Relaxed crystal structures

LaYHfSe5 (P4/nmm), relaxed in r2SCAN+rVV10:
{"group": "P4/nmm", "origin": 2, "cell": {"a": 5.452, "c": 14.835}, "sites": [["La", "2a", 0.75, 0.25, 0], ["Y", "2b", 0.75, 0.25, 0.5], ["Hf", "2c", 0.25, 0.25, 0.294], ["Se", "2c", 0.25, 0.25, 0.1249], ["Se", "2c", 0.25, 0.25, 0.4856], ["Se", "2c", 0.25, 0.25, 0.904], ["Se", "4f", 0.75, 0.25, 0.3106]]}

LaYHfSe5 (P21/c), relaxed in r2SCAN+rVV10:
{"group": "P2_1/c", "cell": {"a": 8.276, "b": 7.67, "c": 12.017, "beta": 89.43}, "sites": [["La", "4e", 1.0007, 0.0439, 0.173], ["Y", "4e", 0.5052, 0.0293, 0.18], ["Hf", "4e", 0.2559, 0.5754, 0.0069], ["Se", "4e", 0.0352, 0.1719, 0.4219], ["Se", "4e", 0.4613, 0.1645, 0.4088], ["Se", "4e", 0.2575, 0.3439, 0.1837], ["Se", "4e", 0.2668, 0.5545, 0.5045], ["Se", "4e", 0.2575, 0.8226, 0.2919]]}

LaYHfSe5 (Pmc21), relaxed in r2SCAN+rVV10:
{"group": "Pmc2_1", "cell": {"a": 3.979, "b": 8.351, "c": 11.853}, "sites": [["Hf", "2a", 0, 0.7475, 0], ["La", "2b", 0.5, 0.7873, 0.3256], ["Y", "2b", 0.5, 0.7198, 0.6806], ["Se", "2a", 0, 0.7453, 0.5078], ["Se", "2a", 0, 0.5748, 0.1895], ["Se", "2a", 0, 0.914, 0.804], ["Se", "2b", 0.5, 0.9245, 0.0825], ["Se", "2b", 0.5, 0.5806, 0.9078]]}

LaYHfSe5 (Cmc21), relaxed in r2SCAN+rVV10:
{"group": "Cmc2_1", "cell": {"a": 3.968, "b": 13.011, "c": 16.581}, "sites": [["La", "4a", 0, 0.5441, 0.25], ["Y", "4a", 0, 0.3037, 0.4095], ["Hf", "4a", 0, 0.2902, 0.1011], ["Se", "4a", 0, 0.2158, 0.2525], ["Se", "4a", 0, 0.9453, 0.3627], ["Se", "4a", 0, 0.9245, 0.1368], ["Se", "4a", 0, 0.659, 0.4497], ["Se", "4a", 0, 0.6528, 0.077]]}

LaYHfSe5 (P21/m), relaxed in r2SCAN+rVV10:
{"group": "P2_1/m", "cell": {"a": 9.901, "b": 3.936, "c": 11.77, "beta": 113.73}, "sites": [["Y", "2e", 0.186, 0.25, 0.9576], ["La", "2e", 0.7473, 0.25, 0.6624], ["Hf", "2e", 0.6412, 0.75, 0.3078], ["Se", "2e", 0.9459, 0.75, 0.8606], ["Se", "2e", 0.3671, 0.75, 0.1179], ["Se", "2e", 0.5157, 0.25, 0.3893], ["Se", "2e", 0.7455, 0.25, 0.2133], ["Se", "2e", 0.8497, 0.75, 0.5238]]}

LaYHfSe5 (P212121), relaxed in r2SCAN+rVV10:
{"group": "P2_12_12_1", "cell": {"a": 12.052, "b": 8.275, "c": 7.66}, "sites": [["La", "4a", 0.1755, 1.0003, 0.2888], ["Y", "4a", 0.178, 0.5049, 0.2833], ["Hf", "4a", 0.0071, 0.2511, 0.825], ["Se", "4a", 0.4154, 0.0364, 0.4142], ["Se", "4a", 0.4149, 0.4627, 0.4214], ["Se", "4a", 0.1837, 0.2603, 0.593], ["Se", "4a", 0.5046, 0.249, 0.8047], ["Se", "4a", 0.2927, 0.2635, 0.0725]]}

LaYHfSe5 (P21/c), relaxed in r2SCAN+rVV10:
{"group": "P2_1/c", "cell": {"a": 8.339, "b": 7.55, "c": 12.194, "beta": 88.6}, "sites": [["La", "4e", 0.0066, 0.04, 0.1739], ["Hf", "4e", 0.5076, 0.0075, 0.1823], ["Y", "4e", 0.2574, 0.5717, 0.0048], ["Se", "4e", 0.0374, 0.1771, 0.4092], ["Se", "4e", 0.4639, 0.1611, 0.3843], ["Se", "4e", 0.2836, 0.3189, 0.1818], ["Se", "4e", 0.2938, 0.5407, 0.497], ["Se", "4e", 0.264, 0.8031, 0.2831]]}

LaYSnSe5 (Pmc21), no spin, relaxed in r2SCAN+rVV10:
{"group": "Pmc2_1", "cell": {"a": 4.059, "b": 8.192, "c": 11.883}, "sites": [["Sn", "2a", 0, 0.7455, 0], ["La", "2b", 0.5, 0.7999, 0.3317], ["Y", "2b", 0.5, 0.7092, 0.6772], ["Se", "2a", 0, 0.7444, 0.509], ["Se", "2a", 0, 0.5767, 0.1961], ["Se", "2a", 0, 0.9095, 0.7993], ["Se", "2b", 0.5, 0.9322, 0.08], ["Se", "2b", 0.5, 0.5738, 0.905]]}

LaYSnSe5 (Pbam), no spin, relaxed in r2SCAN+rVV10:
{"group": "Pbam", "cell": {"a": 8.198, "b": 11.875, "c": 8.13}, "sites": [["La", "4g", 0.051, 0.329, 0], ["Y", "4h", 0.0321, 0.3252, 0.5], ["Sn", "4e", 0, 0, 0.2532], ["Se", "4f", 0, 0.5, 0.2642], ["Se", "4g", 0.1829, 0.0807, 0], ["Se", "4h", 0.1728, 0.0969, 0.5], ["Se", "8i", 0.1682, 0.8023, 0.2582]]}
